Relaxed structures: amorphous Fe79B14Co7

A learned potential made each cell by melting and quenching, and DFT then relaxed it at 0 K.

A cell of the glass, with its volume free (B15Co7Fe82), relaxed in r2SCAN:
104
Lattice="10.449 0 0 0 10.449 0 0 0 10.449" pbc="T T T"
Fe 3.165 9.841 0.038
Fe 6.645 2.723 0.115
Fe 10.121 0.909 0.325
Fe 0.513 8.844 0.322
Fe 3.561 3.555 0.382
Fe 2.017 1.456 0.737
Co 6.766 7.433 0.748
Fe 4.762 1.217 0.795
Fe 5.646 5.113 0.796
B 9.537 4.934 0.946
Fe 0.967 3.723 0.971
Fe 8.987 2.883 1.093
Fe 0.597 6.307 1.059
Fe 8.523 9.43 1.1
Fe 3.027 5.794 1.419
Fe 4.436 7.807 1.488
B 5.29 3.164 1.623
Fe 5.867 9.662 1.774
Fe 7.127 1.207 1.968
Fe 2.066 8.15 1.988
B 9.243 1.006 2.139
Co 8.344 6.148 2.198
Fe 3.102 10.311 2.398
Fe 9.882 7.966 2.535
Fe 0.465 10.171 2.528
Fe 7.144 4.1 2.593
Fe 3.329 2.238 2.701
Fe 0.557 2.107 2.82
Co 4.384 4.464 2.859
Fe 5.797 6.309 2.864
B 5.034 0.643 3.022
Fe 9.912 4.482 2.989
Fe 2.062 4.35 3.11
Fe 7.228 8.157 3.147
Fe 5.612 2.505 3.544
Fe 8.551 10.123 3.508
Co 8.572 2.341 3.556
Fe 1.08 6.526 3.58
Fe 3.563 6.802 3.604
Fe 4.63 9.141 3.909
B 7.371 6.182 4.275
Fe 1.978 8.642 4.301
Fe 1.968 0.45 4.477
Fe 6.645 0.557 4.639
B 3.954 3.361 4.611
B 7.087 2.972 4.679
B 10.073 3.034 4.712
Co 9.272 6.723 4.734
Fe 5.797 4.733 4.831
Fe 4.125 1.244 4.928
Fe 10.145 8.971 4.904
Fe 10.298 1.052 4.99
Fe 1.858 2.803 4.97
Fe 5.59 7.087 5.148
Fe 8.422 4.406 5.179
Fe 0.521 4.799 5.162
Fe 3.044 5.244 5.287
Fe 7.581 8.562 5.474
B 8.628 10.384 5.583
Fe 3.487 7.869 5.912
B 3.301 9.963 5.902
Fe 8.247 2.009 6.145
Fe 0.998 6.979 6.055
Fe 5.445 9.51 6.13
Fe 5.818 2.854 6.285
Fe 7.376 6.295 6.58
Fe 3.483 3.223 6.812
Fe 1.406 9.23 6.787
Fe 2.107 1.157 6.856
Fe 10.271 3.066 6.931
Fe 9.697 5.546 6.979
Fe 4.687 5.337 7.103
Fe 9.303 8.087 7.116
Fe 10.03 0.446 7.196
Co 4.619 0.911 7.2
Fe 1.601 4.778 7.386
Co 7.699 10.317 7.399
Fe 5.285 7.627 7.552
Fe 7.775 4.076 7.786
Fe 2.678 6.956 7.89
Fe 3.499 9.47 8.083
B 5.846 9.769 8.195
Fe 6.53 1.682 8.293
B 8.563 6.22 8.487
B 3.297 4.1 8.702
Fe 7.434 8.272 8.657
Fe 5.416 3.845 8.843
Fe 0.357 7.029 8.757
B 1.589 8.813 8.879
Fe 1.28 0.386 9.024
Fe 8.892 2.131 8.969
Fe 6.515 6.113 8.952
Fe 3.521 1.812 9.065
Fe 1.375 2.846 9.073
Fe 9.468 9.593 9.119
B 4.871 0.229 9.326
Fe 9.978 4.603 9.279
Fe 4.227 5.975 9.572
Fe 1.901 5.238 9.742
Fe 5.166 8.509 9.795
Fe 6.975 0.04 10.021
Fe 2.546 7.565 10.192
Fe 7.809 4.792 10.304
Fe 8.997 7.04 10.414

A cell of the glass, with its volume free (B13Co7Fe77), relaxed in r2SCAN:
97
Lattice="10.2348 0 0 0 10.2348 0 0 0 10.2348" pbc="T T T"
Fe 9.55 0.784 0.127
Fe 2.346 8.577 0.184
B 5.799 3.268 0.305
Fe 10.01 8.558 0.253
Fe 4.885 9.076 0.321
Fe 7.79 2.568 0.398
Fe 9.917 4.045 0.37
Fe 7.452 9.877 0.435
Fe 3.698 2.714 0.962
Fe 1.266 6.495 0.988
Fe 3.866 6.661 1.058
Fe 9.068 6.36 1.324
B 1.631 3.308 1.353
Fe 1.624 0.326 1.508
Fe 6.228 7.278 1.468
B 7.311 5.596 1.882
B 9.744 10.016 1.882
Fe 5.983 2.045 2.031
Fe 5.63 4.505 2.002
Fe 10.192 2.05 2.183
Fe 3.038 4.671 2.2
Fe 8.038 0.894 2.369
Fe 8.353 3.861 2.351
Fe 8.28 8.455 2.421
Fe 3.584 8.618 2.401
Fe 5.97 9.749 2.439
Fe 0.602 4.625 2.51
Fe 0.802 8.471 2.498
Fe 3.876 0.88 2.57
Co 2.118 2.527 3.235
Fe 4.717 6.308 3.307
Fe 2.21 6.58 3.341
Co 9.992 6.65 3.468
Fe 4.308 3.167 3.675
Fe 7.145 6.057 3.801
B 0.126 3.199 3.952
Fe 6.776 3.264 4.034
B 7.658 9.832 3.981
Fe 9.816 10.037 3.994
B 4.458 9.741 4.054
Fe 8.686 2.002 4.265
Fe 6.174 8.334 4.332
Fe 2.195 9.756 4.349
Fe 6.045 0.946 4.538
B 5.511 4.764 4.516
Fe 9.032 4.827 4.49
Fe 3.652 7.865 4.717
Co 1.194 4.793 4.836
Fe 8.724 8.03 4.881
Fe 3.677 1.298 5.095
Fe 1.007 1.552 5.07
Fe 3.441 5.204 5.159
Fe 1.086 7.255 5.452
Fe 5.535 6.365 5.847
B 9.396 1.031 5.866
B 7.815 6.458 5.87
Fe 5.066 3.251 6.028
Fe 9.794 3.185 6.089
Fe 7.156 4.481 6.051
Fe 4.765 9.385 6.179
Fe 7.783 10.04 6.155
B 2.429 8.763 6.312
Fe 7.439 2.162 6.393
Fe 2.482 3.043 6.38
Fe 0.324 9.521 6.355
Co 9.647 5.475 6.72
Fe 3.443 7.093 6.876
Fe 2.518 0.467 6.953
Fe 6.745 8.024 6.96
Fe 1.786 5.368 7.241
Fe 9.122 7.605 7.229
Fe 5.147 1.238 7.374
Fe 4.31 4.974 7.604
Fe 10.119 1.366 7.717
Fe 7.359 5.876 7.925
Fe 1.251 7.873 8.022
B 1.878 1.864 8.165
Co 8.486 3.79 8.249
Fe 0.705 3.646 8.267
Fe 3.648 8.981 8.285
Fe 6.133 3.357 8.415
Fe 8.899 9.503 8.494
Fe 6.176 9.602 8.528
Fe 7.645 1.335 8.597
Fe 3.582 2.905 8.619
Fe 5.37 7.063 8.951
Fe 1.176 10.078 8.996
Fe 9.823 6.014 9.122
Co 2.982 6.633 9.115
B 9.455 2.469 9.322
Fe 3.34 0.696 9.649
Fe 7.709 7.623 9.654
Co 5.55 1.296 9.98
Fe 1.264 2.115 10.046
Fe 2.223 4.607 9.956
Fe 4.761 4.917 9.984
Fe 7.294 4.991 10.208

A cell of the glass, with its volume free (B15Co7Fe81), relaxed in r2SCAN:
103
Lattice="10.4043 0 0 0 10.4043 0 0 0 10.4043" pbc="T T T"
Fe 4.62 1.283 0.048
Fe 7.128 3.842 0
Fe 9.274 4.872 0.074
Fe 6.856 7.945 0.16
Fe 0.774 3.047 0.503
Fe 2.857 5.567 0.55
Fe 0.595 6.521 0.705
Fe 8.964 2.417 0.858
Fe 7.673 0.012 1.049
Fe 2.683 7.944 0.954
Fe 4.441 3.614 1.112
Fe 4.999 9.498 1.126
B 2.728 2.005 1.16
Fe 9.161 8.463 1.483
Fe 6.488 2.145 1.597
Fe 7.945 6.224 1.743
Fe 10.311 0.44 1.767
Fe 4.964 6.966 1.85
B 0.861 8.486 1.763
Fe 2.484 10.137 1.783
B 8.059 3.972 1.908
B 1.616 5.567 2.29
Fe 6.117 4.645 2.376
Fe 2.142 3.489 2.498
Fe 10.068 4.423 2.5
Fe 6.858 8.536 2.492
Fe 4.101 1.582 2.604
B 0.141 2.376 2.604
Co 3.585 5.392 3.035
Fe 10.368 6.807 2.967
Fe 8.422 2.094 3.115
B 4.429 3.6 3.145
Fe 2.308 7.52 3.218
Fe 6.165 0.351 3.255
Co 4.411 8.886 3.332
Fe 8.465 10.07 3.44
Fe 1.776 1.269 3.5
Fe 0.36 9.256 3.56
Co 6.323 6.699 3.797
B 2.479 9.603 3.869
Fe 5.847 2.504 4.142
Fe 7.884 4.283 4.089
B 4.262 6.924 4.129
Fe 8.519 7.682 4.158
Fe 1.538 5.278 4.347
Fe 0.422 3.241 4.517
Fe 10.072 1.067 4.615
Fe 3.838 0.566 4.726
Fe 5.382 4.749 4.75
Fe 3.216 3.226 4.751
Fe 9.739 5.584 5.058
Fe 6.562 9.154 5.081
Fe 7.698 1.524 5.339
Fe 0.644 7.61 5.333
B 5.78 0.684 5.359
Fe 3.26 8.435 5.449
Fe 3.441 5.697 5.691
Fe 1.335 9.941 5.653
B 6.785 3.635 5.829
Fe 9.096 9.524 5.771
Fe 7.466 5.928 5.988
Fe 5.357 7.163 5.952
B 9.183 7.34 6.137
Fe 2.051 1.736 6.192
Fe 8.899 3.594 6.28
Fe 5.065 2.321 6.448
Co 0.754 3.986 6.722
Fe 4.417 10.261 6.937
Fe 1.654 6.259 6.986
B 1.847 8.36 6.995
Fe 6.943 0.198 7.175
Fe 9.568 1.128 7.188
Fe 5.431 4.802 7.164
B 5.785 8.72 7.22
Fe 3.045 3.778 7.297
Fe 7.739 8.179 7.294
Fe 9.719 5.915 7.575
Fe 10.282 8.485 7.641
Fe 7.164 2.645 7.661
Fe 3.821 8.016 7.701
Fe 1.486 10.265 8.006
Fe 3.411 1.476 8.296
Fe 7.609 4.949 8.291
B 5.526 1.239 8.352
Fe 1.097 2.386 8.395
Fe 6.128 6.894 8.395
Fe 3.599 5.691 8.55
Co 9.318 3.223 8.762
Fe 5.154 3.223 8.982
Fe 1.079 4.914 9.08
Fe 1.763 7.472 9.066
Fe 5.78 9.596 9.117
Co 8.452 9.477 9.215
Fe 9.84 0.883 9.638
Fe 7.303 1.367 9.559
Fe 9.126 7.21 9.627
Fe 3.244 9.638 9.619
Fe 2.886 3.358 9.819
Fe 4.402 7.549 9.941
B 7.453 5.996 10.043
Co 1.814 0.966 10.194
Fe 0.611 9.181 10.247
Fe 5.442 5.434 10.29

A cell of the glass, with its volume free (B13Co7Fe77), relaxed in r2SCAN:
97
Lattice="10.2195 0 0 0 10.2195 0 0 0 10.2195" pbc="T T T"
Fe 7.023 0.269 0.146
Fe 0.796 0.612 0.443
Fe 4.549 7.243 0.379
Fe 2.991 9.193 0.367
B 4.288 3.054 0.505
Fe 2.283 2.73 0.594
Fe 8.12 4.291 0.58
Fe 9.307 8.449 0.739
Fe 10.063 2.966 0.895
Fe 2.297 6.604 1.026
Fe 8.97 0.61 1.637
Fe 5.349 1.627 1.595
Co 5.647 4.232 1.627
Fe 0.015 5.918 1.574
Fe 5.265 9.409 1.615
Fe 7.954 6.341 1.822
Co 1.174 8.501 1.814
Co 7.588 2.507 1.888
Fe 2.704 0.576 2.043
B 0.865 1.749 2.256
B 9.194 4.146 2.386
Fe 3.623 5.316 2.358
Fe 5.693 6.759 2.443
Fe 7.523 8.689 2.378
Co 3.539 8.085 2.503
Fe 1.134 3.905 2.646
Fe 3.666 2.895 2.697
B 5.765 2.728 3.247
Fe 7.026 0.664 3.256
Fe 7.389 4.459 3.263
Fe 1.641 6.538 3.318
Fe 9.574 7.635 3.301
Fe 0.368 10.111 3.261
Fe 9.424 2.336 3.639
Fe 4.483 0.586 3.689
Fe 1.952 1.756 4.137
Fe 5.72 8.674 4.07
Fe 5.213 4.649 4.159
Fe 9.518 5.238 4.18
Fe 7.316 6.786 4.312
Fe 2.585 9.29 4.261
Fe 2.589 4.307 4.407
Fe 3.784 6.768 4.448
Fe 8.383 9.285 4.713
Fe 6.984 2.72 4.85
B 8.262 1.154 5.045
Fe 4.43 2.49 5.22
Fe 0.7 8.309 5.207
Fe 0.064 0.699 5.518
B 3.291 0.669 5.466
Fe 0.542 3.472 5.499
Fe 6.143 0.476 5.563
Fe 1.117 5.936 5.558
Fe 7.615 4.766 5.925
Fe 9.009 7.178 6.037
Fe 4.358 8.997 6.048
B 5.749 3.953 6.079
Fe 5.442 6.303 6.091
Fe 3.804 4.547 6.291
Fe 6.785 8.331 6.344
Fe 2.234 2.264 6.604
Fe 2.94 7.142 6.649
Fe 8.861 2.54 6.662
Fe 1.903 9.81 6.752
B 9.942 9.129 6.873
Fe 8.111 0.266 6.969
Fe 4.211 0.963 7.273
Fe 9.77 4.928 7.296
Fe 6.323 2.283 7.455
Fe 1.974 4.855 7.639
Fe 7.484 6.453 7.78
Fe 0.463 7.119 7.751
B 3.922 5.776 7.945
Fe 0.027 0.675 8.027
Co 5.619 4.695 7.962
Co 6.053 9.843 8.06
Fe 5.252 7.437 8.247
Fe 3.57 9.093 8.346
Fe 7.809 4.104 8.399
Fe 8.532 8.66 8.445
Fe 3.789 3.036 8.5
Fe 0.801 2.817 8.611
Co 2.301 0.938 8.882
Fe 2.568 6.991 8.979
Fe 0.841 8.954 9.181
Fe 8.594 1.965 9.371
B 9.564 4.067 9.356
Fe 8.978 6.255 9.579
Fe 4.55 0.965 9.726
Fe 6.142 2.996 9.811
Fe 1.129 5 9.842
B 5.151 9.134 9.773
B 9.222 10.171 9.766
Fe 3.865 4.966 9.933
Fe 6.357 5.644 10.013
B 0.647 7.096 10.096
Fe 6.913 7.974 10.209
